Relaxed surfaces of GeSiBr (P-3m1)

Miller indices refer to the conventional cell with roughly a = 3.9 Å, c = 11.6 Å. A slab's termination, or an adsorbate's site, needn't be the most stable one. Unless it was free, the lattice is the bulk crystal's, which may come from another functional.

A (0001) slab (2 Br, 2 Ge and 2 Si atoms), relaxed in r2SCAN+rVV10:
6
Lattice="3.9342 0 0 -1.9671 3.4071 0 0 0 22.3379" pbc="T T F"
Br 1.967 1.136 6.954
Si 1.967 1.136 9.18
Ge 0 0 9.944
Ge 0 0 12.394
Si 0 2.271 13.158
Br 0 2.271 15.384
